Relaxed structures from a DFT study of one H2O molecule in amorphous Si4O5N2

They can include metastable forms, forms that only their symmetry keeps from distorting, and reference structures, such as a clean host or a free molecule. Many lattices were held, and may come from another functional. Learned potentials proposed many of the starting structures, and made any amorphous part.

A cell of the film with one added H2O (2 H, 20 N, 51 O and 40 Si atoms), relaxed in r2SCAN+rVV10:
113
Lattice="11.6314 -0.2561 0.1706 -0.2457 10.8403 -0.216 0.1691 -0.2202 11.2723" pbc="T T T"
Si 8.25 3.316 0.119
O 3.53 6.33 0.077
O 6.779 9.852 0.196
N 11.228 9.099 0.463
N 8.343 8.065 0.639
O 7.882 4.755 0.812
O 2.019 8.187 0.847
O 5.266 1.031 0.881
O 10.78 0.781 0.952
O 5.367 4.916 1.006
N 2.641 1.928 1.273
O 8.936 2.448 1.316
Si 9.844 8.479 1.32
Si 3.003 7.048 1.437
Si 0.624 8.686 1.505
Si 7.588 9.416 1.572
O 0.098 3.089 1.839
Si 6.719 5.004 1.891
Si 4.104 1.378 1.965
Si 10.35 1.926 1.974
N 10.87 7.431 2.213
N 9.074 9.706 2.348
Si 1.543 2.598 2.445
O 2.061 6.208 2.435
O 4.246 7.517 2.396
O 6.662 6.449 2.615
O 6.443 9.625 2.68
O 4.55 2.61 2.91
N 1.08 9.544 2.878
O 3.761 0.12 2.975
O 6.837 3.865 3.023
O 2.019 3.861 3.385
Si 5.322 6.882 3.439
O 6.65 1.32 3.584
N 1.402 1.364 3.621
N 10.171 1.376 3.58
Si 1.437 5.341 3.635
Si 2.343 -0.084 3.749
Si 5.928 2.747 3.739
O 11.445 5.177 3.671
Si 10.678 6.618 3.694
Si 9.598 -0.232 3.988
Si 6.726 -0.184 4.139
O 4.688 5.561 4.194
O 9.136 6.366 4.158
Si 0.331 9.406 4.443
Si 11.542 1.111 4.633
O 5.854 7.856 4.602
N 10.734 10.322 4.768
N 7.956 10.548 4.78
N 11.511 7.551 4.903
O 5.237 10.313 4.879
H 2.798 3.235 5.1
O 1.73 5.895 5.159
N 1.796 10.11 5.176
N 5.615 3.189 5.351
Si 5.433 4.918 5.513
O 6.893 5.602 5.473
Si 8.467 5.814 5.538
Si 5.273 8.895 5.672
O 0.123 2.321 5.751
O 9.101 4.363 5.858
Si 0.771 6.972 5.938
O 3.079 3.086 6.02
O 3.788 8.469 6.011
O 9.084 1.862 6.388
Si 8.175 0.542 6.507
H 2.295 2.79 6.505
Si 2.495 9.288 6.528
O 6.714 1.168 6.73
Si 5.369 2.093 6.688
O 8.79 6.822 6.766
O 4.699 5.386 6.877
O 1.487 8.068 6.876
O 6.138 9.011 7.015
O 4.279 0.926 7.08
Si 9.027 3.326 7.079
O 11.308 6.076 7.104
Si 11.486 1.992 7.523
N 8.313 10.456 7.701
O 11.128 0.422 7.832
Si 10.053 6.891 7.78
N 10.447 3.275 7.984
O 10.316 8.492 7.994
O 2.896 9.94 7.989
O 1.263 2.663 8.072
N 5.287 3.046 8.075
O 7.835 3.726 8.127
Si 9.922 10.084 8.241
Si 4.482 4.55 8.254
Si 6.863 9.699 8.294
Si 4.26 0.236 8.577
O 2.925 4.643 8.657
Si 6.549 3.502 9.128
O 9.812 5.872 9.06
Si 1.644 3.817 9.179
O 7.431 8.456 9.204
N 5.896 -0.124 9.251
Si 10.471 4.374 9.306
O 0.407 4.802 9.517
N 5.572 4.915 9.559
O 10.16 10.271 9.827
N 3.975 1.192 9.997
O 9.616 3.568 10.419
O 1.383 0.394 10.515
N 6.97 2.429 10.466
O 1.965 3.012 10.519
Si 5.688 1.075 10.551
Si 7.272 8.143 10.772
Si 2.524 1.532 10.858
Si 5.238 5.699 11.02
O 6.102 7.074 11.041
Si 11.57 -0.456 11.171

A cell of the film with one added H2O (2 H, 20 N, 51 O and 40 Si atoms), relaxed in r2SCAN+rVV10:
113
Lattice="11.6314 -0.2561 0.1706 -0.2457 10.8403 -0.216 0.1691 -0.2202 11.2723" pbc="T T T"
Si 8.231 3.365 0.13
O 3.677 6.445 0.124
O 6.181 9.228 0.342
N 8.431 8.341 0.42
O 8.098 0.21 0.523
N 11.246 9.149 0.49
O 5.28 0.989 0.845
O 2.01 8.184 0.823
O 10.777 0.835 0.927
O 7.88 4.733 0.92
H 8.379 1.063 0.975
O 5.321 4.76 1.076
N 2.654 1.891 1.267
O 8.941 2.449 1.329
Si 9.822 8.54 1.333
Si 7.499 9.605 1.362
Si 3.047 7.124 1.464
Si 0.617 8.675 1.498
Si 4.119 1.318 1.938
O 0.133 3.097 1.859
Si 6.674 5.013 1.941
Si 10.402 1.943 2.015
N 10.847 7.432 2.189
O 2.125 6.242 2.447
O 4.244 7.647 2.446
N 9.009 9.647 2.387
Si 1.587 2.593 2.46
O 6.62 6.501 2.557
O 6.477 10.027 2.557
O 4.598 2.546 2.861
N 1.087 9.515 2.876
O 3.76 0.081 2.957
O 6.781 3.983 3.169
O 2.077 3.876 3.331
Si 5.34 6.984 3.438
N 10.182 1.346 3.585
N 1.412 1.351 3.62
O 11.48 5.181 3.624
Si 1.475 5.336 3.611
Si 2.344 -0.105 3.736
Si 10.677 6.605 3.671
O 6.793 1.522 3.8
Si 5.87 2.816 3.791
Si 9.353 10.551 3.772
Si 6.788 -0.043 4.156
O 4.686 5.698 4.235
O 9.138 6.323 4.159
Si 0.339 9.382 4.438
O 5.972 7.973 4.538
Si 11.554 1.086 4.644
N 10.746 10.297 4.769
O 5.263 10.405 4.843
N 7.982 10.538 4.822
N 11.514 7.526 4.897
O 1.732 5.858 5.155
N 1.8 10.098 5.163
N 5.374 3.237 5.369
Si 5.375 4.982 5.539
Si 8.457 5.808 5.55
O 6.868 5.604 5.551
Si 5.316 8.975 5.608
O 0.12 2.298 5.76
O 9.078 4.351 5.876
Si 0.787 6.95 5.926
O 3.834 8.491 5.906
O 9.104 1.85 6.433
Si 8.197 0.53 6.536
Si 2.533 9.266 6.478
O 6.738 1.203 6.712
Si 5.394 2.092 6.675
O 8.813 6.834 6.758
O 1.548 8.035 6.843
O 4.62 5.384 6.91
O 4.237 0.986 7.032
O 6.127 9.067 6.982
Si 9.034 3.32 7.103
O 11.329 6.09 7.124
Si 11.504 1.978 7.53
N 8.294 10.446 7.748
Si 10.064 6.895 7.787
O 11.117 0.408 7.855
O 2.946 9.928 7.933
N 5.29 3.027 8.049
N 10.455 3.271 8.003
O 10.315 8.496 8.048
O 1.248 2.611 8.134
O 7.832 3.726 8.145
Si 4.431 4.502 8.265
Si 6.825 9.681 8.309
Si 9.908 10.084 8.263
Si 4.25 0.271 8.536
O 2.869 4.608 8.613
Si 6.532 3.483 9.12
O 9.807 5.872 9.057
N 5.887 -0.082 9.213
Si 1.614 3.79 9.195
O 7.292 8.422 9.222
Si 10.47 4.381 9.312
O 0.396 4.795 9.548
N 5.457 4.79 9.59
O 10.114 10.318 9.873
N 3.965 1.215 9.969
O 9.599 3.608 10.444
O 1.378 0.426 10.48
Si 5.675 1.081 10.527
N 6.977 2.438 10.472
O 1.985 3.044 10.561
Si 7.207 7.929 10.772
Si 2.53 1.549 10.855
O 6.541 6.511 10.997
H 8.992 -0.215 11.139
Si 5.271 5.538 11.07
Si 11.598 -0.434 11.186

A cell of the film with one added H2O (2 H, 20 N, 51 O and 40 Si atoms), relaxed in r2SCAN+rVV10:
113
Lattice="11.6314 -0.2561 0.1706 -0.2457 10.8403 -0.216 0.1691 -0.2202 11.2723" pbc="T T T"
Si 8.293 3.386 0.104
O 3.549 6.353 0.086
O 6.829 9.927 0.15
N 11.225 9.09 0.384
N 8.34 8.102 0.612
O 5.331 1.082 0.849
O 2.031 8.223 0.781
O 10.897 0.807 0.892
O 7.951 4.772 0.903
O 5.43 4.976 0.972
N 2.656 1.902 1.195
O 9.004 2.441 1.223
Si 9.85 8.497 1.282
Si 3.015 7.111 1.426
Si 0.63 8.704 1.445
Si 7.612 9.48 1.537
O 0.141 3.122 1.774
Si 4.126 1.383 1.899
Si 10.414 1.945 1.908
Si 6.74 5.054 1.917
N 10.877 7.455 2.172
N 9.106 9.744 2.306
Si 1.591 2.628 2.379
O 4.275 7.599 2.357
O 2.061 6.33 2.455
O 6.676 6.511 2.61
O 6.465 9.735 2.633
O 4.519 2.645 2.824
N 1.071 9.605 2.783
O 3.802 0.124 2.904
O 6.767 3.943 3.085
O 2.071 3.927 3.232
Si 5.335 6.974 3.421
N 10.222 1.402 3.511
N 1.46 1.404 3.568
O 6.627 1.421 3.619
O 11.449 5.199 3.62
Si 1.448 5.357 3.587
Si 2.381 -0.072 3.687
Si 5.83 2.807 3.735
Si 10.697 6.647 3.663
Si 9.641 -0.19 3.945
Si 6.74 -0.102 4.115
O 9.142 6.433 4.137
O 4.671 5.667 4.176
Si 0.385 9.435 4.375
Si 11.597 1.151 4.564
O 5.908 7.941 4.572
N -0.058 7.833 4.677
N 10.779 10.361 4.729
N 8.236 -0.209 4.944
O 5.267 10.392 4.867
O 1.724 5.844 5.133
N 1.856 10.104 5.077
N 5.391 3.24 5.341
Si 5.37 4.99 5.494
O 6.861 5.62 5.493
Si 8.441 5.88 5.503
Si 5.251 8.956 5.636
O 0.12 2.407 5.656
O 9.079 4.426 5.796
O 3.754 8.523 5.844
Si 0.826 6.985 5.892
Si 8.2 0.621 6.449
O 9.097 1.95 6.369
Si 2.5 9.352 6.577
O 6.739 1.261 6.671
Si 5.393 2.151 6.7
O 8.775 6.88 6.739
O 1.599 8.006 6.846
O 4.618 5.422 6.86
Si 9.029 3.421 7.04
O 11.303 6.138 7.033
O 6.131 9.074 6.984
O 4.265 1.028 7.096
H 0.791 0.091 7.397
Si 11.493 2.154 7.419
O 1.321 10.429 7.522
O 11.06 0.57 7.747
Si 10.072 6.97 7.713
N 8.569 -0.328 7.843
N 10.459 3.41 7.924
O 10.334 8.584 7.897
O 1.265 2.74 7.993
O 3.433 9.691 7.98
N 5.326 3.125 8.071
O 7.854 3.822 8.101
Si 6.901 9.739 8.244
Si 9.906 10.16 8.169
Si 4.502 4.62 8.27
H 1.392 10.534 8.496
Si 4.421 0.229 8.555
O 2.951 4.662 8.686
O 9.859 5.99 9.029
Si 6.586 3.594 9.119
Si 1.647 3.835 9.142
N 6.042 -0.01 9.226
O 7.475 8.508 9.163
Si 10.495 4.482 9.269
O 0.432 4.844 9.502
N 5.607 5.006 9.543
O 10.212 10.338 9.743
N 4.04 1.19 9.957
O 1.449 0.327 10.388
O 1.941 2.961 10.447
O 9.61 3.693 10.374
Si 5.764 1.147 10.528
N 7.012 2.526 10.454
Si 7.289 8.208 10.735
Si 2.573 1.515 10.788
Si 5.264 5.775 11.013
O 6.09 7.172 11.01
Si 11.605 -0.463 11.111

A cell of the film with one added H2O (2 H, 20 N, 51 O and 40 Si atoms), relaxed in r2SCAN+rVV10:
113
Lattice="11.6314 -0.2561 0.1706 -0.2457 10.8403 -0.216 0.1691 -0.2202 11.2723" pbc="T T T"
Si 8.279 3.293 0.115
O 3.56 6.303 0.151
O 6.818 9.907 0.186
N 11.211 9.028 0.417
N 8.317 8.069 0.645
O 5.249 1.041 0.832
O 2.03 8.169 0.844
O 7.937 4.678 0.921
O 10.877 0.708 0.982
O 5.418 4.905 1.01
N 2.598 1.905 1.205
O 8.953 2.336 1.243
Si 9.83 8.446 1.312
Si 3.025 7.061 1.485
Si 0.605 8.633 1.467
Si 7.598 9.448 1.572
O 0.076 3.071 1.824
Si 4.067 1.367 1.895
Si 10.361 1.869 1.942
Si 6.739 4.965 1.938
N 10.851 7.391 2.2
Si 1.534 2.59 2.41
O 4.288 7.556 2.417
N 9.086 9.674 2.365
O 2.076 6.286 2.526
O 6.694 6.429 2.617
O 6.442 9.7 2.662
O 4.486 2.6 2.848
N 1.033 9.534 2.827
O 3.737 0.095 2.899
O 6.755 3.867 3.115
O 2.032 3.873 3.278
Si 5.375 6.906 3.438
N 10.15 1.348 3.547
N 1.403 1.359 3.614
O 11.435 5.149 3.647
Si 1.427 5.31 3.633
Si 2.318 -0.108 3.664
O 6.559 1.357 3.687
Si 10.656 6.579 3.684
Si 5.791 2.758 3.769
Si 9.601 -0.247 3.997
Si 6.707 -0.163 4.163
O 4.691 5.635 4.228
O 9.117 6.347 4.178
Si 0.312 9.376 4.399
Si 11.516 1.154 4.604
O 6.013 7.859 4.577
N 10.757 10.334 4.777
N 7.95 10.564 4.783
N 11.515 7.522 4.879
O 5.223 10.273 4.897
N 1.837 10.022 5.113
O 1.685 5.811 5.182
N 5.366 3.212 5.371
Si 5.377 4.953 5.549
O 6.885 5.524 5.56
Si 8.464 5.806 5.579
Si 5.328 8.836 5.644
O 11.61 2.202 5.815
O 3.842 8.3 5.85
O 9.169 4.4 5.911
Si 0.748 6.925 5.927
H 1.622 0.363 6.358
O 9.034 1.909 6.363
Si 2.591 9.135 6.425
Si 8.178 0.577 6.506
O 6.687 1.179 6.708
Si 5.416 2.162 6.74
O 8.76 6.866 6.773
O 1.541 7.995 6.841
O 4.613 5.399 6.909
O 1.608 1.099 7.038
H 2.48 1.531 6.968
O 6.095 8.979 7.036
O 4.223 1.087 7.084
Si 9.137 3.33 7.115
O 11.276 6.111 7.115
Si 0.114 2.283 7.279
N 8.284 10.465 7.684
Si 10.027 6.934 7.793
O 3.085 9.848 7.824
O 11.007 0.563 7.867
O 1.377 3.185 7.873
N 10.541 3.263 8.018
O 10.306 8.545 7.973
N 5.333 3.126 8.115
O 7.9 3.736 8.135
Si 9.908 10.153 8.232
Si 6.858 9.697 8.28
Si 4.54 4.642 8.352
Si 4.284 0.238 8.531
O 3.044 4.816 8.919
Si 6.629 3.559 9.144
O 9.798 5.899 9.059
N 5.904 -0.089 9.206
Si 1.669 4.009 9.214
O 7.404 8.463 9.207
Si 10.504 4.401 9.306
O 0.407 4.939 9.625
N 5.692 4.999 9.59
O 10.128 10.271 9.834
N 3.952 1.181 9.945
O 1.385 0.318 10.443
O 1.859 2.95 10.409
O 9.613 3.616 10.424
Si 5.685 1.106 10.51
N 6.985 2.445 10.46
Si 2.477 1.508 10.785
Si 7.259 8.179 10.78
Si 11.328 10.327 10.924
Si 5.278 5.731 11.065
O 6.059 7.153 11.095

A cell of the film with one added H2O (2 H, 20 N, 51 O and 40 Si atoms), relaxed in r2SCAN+rVV10:
113
Lattice="11.6007 0.2662 -0.1371 0.2662 11.3805 0.1104 -0.1371 0.1104 11.2703" pbc="T T T"
O 8.343 3.083 0.316
N 5.746 4.034 0.449
O 10.572 6.411 0.517
Si 4.74 7.853 0.455
Si 4.121 3.39 0.606
O 5.861 6.696 0.584
O 3.045 4.593 0.664
Si 2.237 5.986 0.848
O 3.301 7.202 0.796
O 10.102 9.186 1.017
Si 4.366 10.634 1.108
Si 7.135 3.496 1.328
O 4.821 9.122 1.448
N 0.145 0.652 1.581
O 5.224 0.177 1.653
O 2.944 11.077 1.732
N 9.029 11.574 1.651
O 4.06 2.556 1.986
Si 11.092 5.983 1.971
Si 10.223 0.907 2.191
O 10.732 4.399 2.194
Si 9.404 10.016 2.228
N 6.676 2.215 2.328
N 1.221 5.933 2.287
O 8.022 4.447 2.373
Si 1.492 0.106 2.595
Si 5.157 1.509 2.564
Si 7.889 1.126 2.798
N 9.394 2.121 3.012
Si 9.42 3.838 2.997
O 10.157 6.828 2.98
O 10.654 10.765 3.213
H 5.965 6.743 3.38
N 8.7 9.09 3.449
O 1.836 1.271 3.642
H 6.689 5.416 3.59
O 1.463 10.128 3.596
O 5.837 5.852 3.746
O 2.146 3.857 3.786
Si 1.754 5.42 3.873
O 4.62 1.102 4.015
O 6.244 8.652 4.03
N 7.52 11.496 4.004
Si 9.7 7.88 4.103
Si 7.334 9.917 4.318
Si 11.727 10.12 4.332
O 9.641 4.405 4.502
O 3.007 6.257 4.474
Si 1.883 2.523 4.671
N 11.22 8.549 4.749
N 0.448 5.579 5.048
Si 11.062 4.464 5.283
O 8.907 7.161 5.306
N 0.372 2.723 5.43
O 11.607 11.197 5.513
Si 4.247 1.022 5.553
Si 5.87 8.438 5.623
O 4.291 8.212 5.755
N 3.114 2.294 5.88
Si 3.315 6.951 5.92
Si 0.362 7.078 5.944
N 6.745 9.855 6.009
O 3.628 11.075 6.049
O 1.861 7.548 6.366
O 5.558 0.976 6.518
O 6.59 7.252 6.5
Si 8.18 7.196 6.773
N 10.747 4.304 6.967
O 3.95 5.946 7.023
Si 0.062 2.6 7.141
Si 11.659 11.252 7.125
N 11.032 7.17 7.238
Si 6.727 11.09 7.161
O 11.06 1.408 7.455
Si 2.917 2.531 7.574
O 8.752 8.475 7.626
Si 3.106 10.947 7.586
N 8.632 5.845 7.693
O 10.757 10.061 7.716
O 1.551 10.592 7.687
O 8.224 11.564 7.678
O 6.253 4.619 7.843
Si 10.335 5.665 7.84
O 1.401 2.957 7.969
Si 4.697 5.018 8.119
Si 10.324 8.542 8.074
O 3.901 3.632 8.169
O 3.907 9.744 8.279
N 3.142 1.026 8.365
Si 7.656 4.845 8.641
N 6.322 10.651 8.853
O 8.533 3.514 9.007
Si 7.888 11.237 9.266
O 10.768 5.573 9.393
Si 4.89 10.02 9.541
O 4.675 5.675 9.623
N 10.661 8.307 9.764
O 7.748 1.227 9.988
O 8.818 10.167 10.034
Si 2.953 1.065 10.08
O 7.268 5.565 10.066
Si 8.733 2.475 10.249
O 4.952 8.568 10.257
Si 11.173 6.783 10.386
O 1.351 1.038 10.477
O 10.297 2.011 10.485
O 11.317 10.864 10.626
O 3.564 2.442 10.705
Si 10.204 9.678 10.705
N 4.084 11.04 10.703
Si 5.821 5.58 10.794
O 1.154 6.382 10.834
Si -0.101 0.723 11.097

A cell of the film with one added H2O (2 H, 20 N, 51 O and 40 Si atoms), relaxed in r2SCAN+rVV10:
113
Lattice="11.6007 0.2662 -0.1371 0.2662 11.3805 0.1104 -0.1371 0.1104 11.2703" pbc="T T T"
H 6.863 0.976 0.05
O 8.3 2.962 0.266
N 5.731 4.074 0.504
O 10.587 6.41 0.515
Si 4.744 7.853 0.458
Si 4.129 3.378 0.599
O 5.881 6.721 0.597
O 3.056 4.583 0.716
Si 2.244 5.971 0.848
O 3.302 7.189 0.759
O 10.09 9.187 1.019
Si 4.354 10.621 1.164
Si 7.134 3.455 1.301
O 4.773 9.102 1.469
N 0.135 0.635 1.594
O 2.912 11.068 1.72
N 8.994 11.572 1.673
O 4.064 2.495 1.949
O 5.472 11.463 1.93
Si 11.103 5.98 1.97
Si 10.209 0.898 2.195
O 10.756 4.394 2.195
Si 9.388 10.009 2.233
O 8.055 4.424 2.286
N 1.234 5.938 2.295
N 6.683 2.216 2.374
Si 1.477 0.095 2.607
Si 5.167 1.502 2.594
Si 7.894 1.137 2.862
N 9.405 2.12 3.024
Si 9.421 3.842 2.973
O 10.162 6.828 2.97
O 10.64 10.759 3.216
N 8.687 9.084 3.452
O 1.452 10.114 3.603
O 1.841 1.251 3.66
O 2.143 3.836 3.783
Si 1.757 5.402 3.877
O 6.231 8.656 4.013
O 4.632 1.187 4.064
Si 9.688 7.87 4.092
N 7.546 11.501 4.072
Si 7.319 9.913 4.327
Si 11.713 10.111 4.335
O 9.634 4.407 4.482
O 3.039 6.199 4.498
Si 1.874 2.511 4.683
N 11.207 8.54 4.747
N 0.448 5.566 5.045
Si 11.047 4.454 5.273
O 8.916 7.136 5.296
N 0.362 2.714 5.433
O 11.603 11.186 5.519
Si 4.248 1.052 5.589
Si 5.846 8.437 5.595
O 4.27 8.2 5.747
N 3.092 2.304 5.91
Si 3.301 6.939 5.937
Si 0.345 7.066 5.936
N 6.694 9.847 6.011
O 3.643 11.088 6.069
O 6.583 7.228 6.434
O 1.846 7.537 6.354
O 5.562 1.002 6.546
Si 8.172 7.189 6.751
N 10.723 4.296 6.956
Si 0.045 2.596 7.143
O 3.951 5.959 7.053
Si 6.719 11.091 7.143
Si 11.661 11.242 7.131
N 11.027 7.155 7.235
O 11.057 1.398 7.461
Si 2.893 2.545 7.601
O 8.755 8.467 7.601
Si 3.11 10.958 7.601
O 8.261 11.473 7.576
N 8.614 5.85 7.694
O 10.763 10.049 7.725
O 1.557 10.585 7.687
Si 10.317 5.657 7.835
O 6.241 4.623 7.865
O 1.373 2.96 7.989
Si 10.325 8.527 8.073
O 3.877 3.649 8.19
Si 4.689 5.025 8.154
O 3.927 9.777 8.316
N 3.133 1.035 8.383
Si 7.649 4.853 8.655
N 6.362 10.696 8.858
O 8.56 3.541 8.998
Si 8.005 11.157 9.176
O 10.755 5.564 9.387
Si 4.937 10.05 9.556
O 4.678 5.687 9.654
O 8.261 1.08 9.82
N 10.701 8.3 9.761
O 8.751 9.982 10.001
Si 2.933 1.073 10.093
O 7.27 5.554 10.089
Si 8.865 2.5 10.209
O 4.983 8.603 10.278
Si 11.186 6.765 10.38
O 1.356 0.931 10.484
O 10.452 2.197 10.535
O 11.18 10.935 10.61
H 5.324 0.908 10.729
O 3.456 2.491 10.687
Si 10.175 9.654 10.7
N 4.163 11.1 10.745
Si 5.828 5.59 10.829
O 1.162 6.333 10.827
O 6 1.58 10.911
Si -0.107 0.743 11.112

A cell of the film with one added H2O (2 H, 20 N, 51 O and 40 Si atoms), relaxed in r2SCAN+rVV10:
113
Lattice="11.6007 0.2662 -0.1371 0.2662 11.3805 0.1104 -0.1371 0.1104 11.2703" pbc="T T T"
H 6.374 11.384 0.165
O 8.366 3.129 0.275
N 5.749 4.075 0.42
O 10.579 6.406 0.505
Si 4.717 7.868 0.472
H 7.843 11.114 0.544
Si 4.126 3.43 0.573
O 3.031 4.612 0.609
O 5.86 6.732 0.581
Si 2.226 5.998 0.842
O 3.296 7.202 0.852
O 10.062 9.181 0.983
Si 4.251 10.619 1.129
Si 7.148 3.525 1.279
O 4.785 9.14 1.461
N 0.126 0.715 1.601
N 9.001 11.567 1.619
O 5.054 0.227 1.686
O 2.816 10.991 1.748
O 4.052 2.654 1.985
Si 11.087 5.982 1.964
Si 10.192 0.928 2.161
N 6.661 2.2 2.215
O 10.717 4.401 2.188
Si 9.394 9.996 2.209
N 1.218 5.932 2.284
O 8.002 4.448 2.36
Si 1.446 0.154 2.644
Si 5.122 1.583 2.556
Si 7.856 1.145 2.778
N 9.353 2.124 2.992
Si 9.394 3.854 2.987
O 10.163 6.845 2.967
O 10.631 10.765 3.138
N 8.688 9.1 3.443
O 1.891 1.342 3.62
O 2.187 3.904 3.818
O 1.403 10.257 3.752
Si 1.763 5.458 3.876
N 7.459 11.494 3.93
O 4.663 1.269 4.044
O 6.224 8.66 4.027
Si 9.688 7.887 4.091
Si 7.308 9.923 4.297
Si 11.615 10.182 4.368
O 9.647 4.406 4.49
O 3.033 6.296 4.469
Si 1.912 2.563 4.689
N 11.197 8.579 4.745
N 0.451 5.614 5.037
Si 11.068 4.491 5.267
O 8.908 7.159 5.29
N 0.391 2.752 5.434
O 11.242 11.27 5.489
Si 4.327 1.104 5.583
Si 5.865 8.489 5.621
O 4.288 8.252 5.788
N 3.126 2.321 5.909
Si 3.307 6.994 5.929
Si 0.351 7.114 5.937
N 6.75 9.899 5.989
O 3.79 11.105 6.061
O 1.851 7.582 6.356
O 5.65 1.068 6.516
O 6.592 7.281 6.468
Si 8.185 7.243 6.754
N 10.747 4.351 6.947
O 3.947 5.962 7.007
Si 0.054 2.648 7.146
Si 11.561 11.339 7.072
N 11.034 7.206 7.233
Si 6.733 11.114 7.177
O 1.525 10.771 7.337
O 11.007 1.48 7.472
Si 3.089 11.002 7.526
Si 2.908 2.563 7.595
O 8.772 8.532 7.58
N 8.633 5.904 7.688
O 6.254 4.655 7.838
Si 10.334 5.706 7.829
O 10.845 10.086 7.771
O 8.177 11.525 7.798
O 1.391 2.994 7.983
Si 4.696 5.048 8.117
Si 10.331 8.583 8.073
O 3.897 3.663 8.19
O 3.695 9.752 8.328
N 3.12 1.047 8.367
Si 7.663 4.898 8.629
N 6.194 10.624 8.789
O 8.584 3.599 8.981
O 10.782 5.589 9.375
Si 7.729 11.21 9.42
Si 4.778 10.003 9.518
O 4.675 5.722 9.611
N 10.67 8.313 9.756
O 7.729 1.335 9.899
O 8.921 10.224 9.94
Si 2.938 1.082 10.08
O 7.269 5.617 10.052
Si 8.747 2.522 10.194
O 4.837 8.559 10.25
Si 11.176 6.795 10.376
O 1.345 1.091 10.492
O 10.292 2.01 10.476
O 3.594 2.442 10.703
Si 10.23 9.696 10.68
O 11.375 10.859 10.691
N 4.038 11.05 10.722
Si 5.824 5.63 10.778
O 1.157 6.417 10.828
Si -0.1 0.746 11.11
O 6.965 10.879 11.225

A cell of the film with one added H2O (2 H, 20 N, 51 O and 40 Si atoms), relaxed in r2SCAN+rVV10:
113
Lattice="11.6342 0.0814 0.1284 0.0726 10.8882 0.2181 0.1301 0.2292 11.4062" pbc="T T T"
N 9.288 4.667 0.343
Si 1.462 6.433 0.35
O 5.054 1.793 0.355
N 11.458 3.091 0.449
O 6.733 4.941 0.528
O 7.656 2.476 0.625
N 0.689 7.962 0.646
Si 6.608 1.245 0.745
N 9.662 7.377 0.668
O 4.349 5.18 1.33
Si 9.144 8.882 1.345
Si 9.528 5.845 1.537
N 1.884 5.832 1.928
O 7.015 0.492 2.126
Si 10.955 3.342 2.123
Si 0.231 8.658 2.15
O 10.418 9.498 2.147
O 7.837 8.608 2.241
H 3.915 3.109 2.289
N 10.912 5.081 2.337
O 4.081 7.681 2.304
Si 3.508 6.111 2.351
O 1.293 9.849 2.489
O 8.295 6.014 2.568
H 2.442 2.675 2.736
O 9.494 2.933 2.783
O 0.422 2.392 2.885
O 3.358 2.831 3.04
Si 0.544 5.804 3.033
Si 7.797 7.378 3.295
O 5.631 2.195 3.358
O 3.148 0.363 3.484
N 11.59 7.47 3.471
Si 6.783 1.033 3.668
O 6.303 7.258 3.82
O 3.905 6.031 3.934
Si 4.701 7.497 3.858
Si 1.857 10.422 3.891
Si 4.378 1.333 4.057
O 8.15 1.542 4.406
Si 9.047 2.937 4.375
O 0.887 5.006 4.415
O 8.927 7.721 4.381
Si 0.299 2.01 4.516
N 5.651 0.134 4.572
N 0.514 0.303 4.694
Si 10.463 7.506 4.808
O 4.383 8.753 4.799
O 1.827 9.11 4.868
O 7.98 4.042 4.979
O 1.596 2.704 5.181
N 10.611 3.13 5.206
O 3.995 1.864 5.529
O 10.77 8.896 5.576
Si 11.432 4.672 5.734
O 10.569 6.091 5.675
Si 0.518 9.601 5.725
Si 5.209 9.767 5.782
O 3.648 4.402 5.872
Si 2.952 2.956 6.006
O 7.639 6.403 6.149
O 5.124 6.672 6.125
Si 7.607 4.797 6.387
O 6.451 8.904 6.435
Si 4.606 5.292 6.798
Si 6.48 7.329 6.778
O 4.216 10.254 7.036
O 0.5 4.326 7.092
O 0.88 9.064 7.199
N 6.099 4.476 7.299
O 8.898 4.5 7.302
O 2.587 2.774 7.565
O 3.685 5.884 7.997
O 9.632 2.301 8.32
Si 1.39 3.589 8.29
O 6.528 7.079 8.382
O 11.298 11.011 8.447
Si 3.77 10.132 8.601
Si 9.165 3.795 8.705
Si 0.564 9.611 8.67
Si 10.066 0.919 9.013
O 5.599 2.445 9.05
Si 6.104 3.987 8.995
O 0.694 2.477 9.23
N 2.108 9.999 9.233
O 8.799 10.936 9.16
N 4.562 8.773 9.266
O 10.462 4.444 9.433
O 2.077 4.554 9.415
Si 3.397 5.501 9.537
N 3.927 0.514 9.617
N 7.735 4.023 9.639
Si 6.078 8.058 9.593
O 11.288 8.681 9.745
O 7.363 8.974 9.8
N 4.95 4.867 10.033
Si 5.257 1.36 10.206
Si 7.92 10.356 10.367
O 10.618 1.14 10.54
N 6.67 0.505 10.722
Si 0.35 1.899 10.714
N 2.918 6.784 10.656
Si 2.662 10.721 10.704
Si 3.965 8.184 10.791
N 0.213 6.052 10.883
Si 10.928 4.699 10.963
N 5.507 7.4 11.089
Si 11.202 7.758 11.097
O 1.551 0.875 11.198
Si 7.956 4.16 11.351
Si 5.448 5.727 11.463
O 3.29 9.46 11.589
O 8.939 10.132 11.587
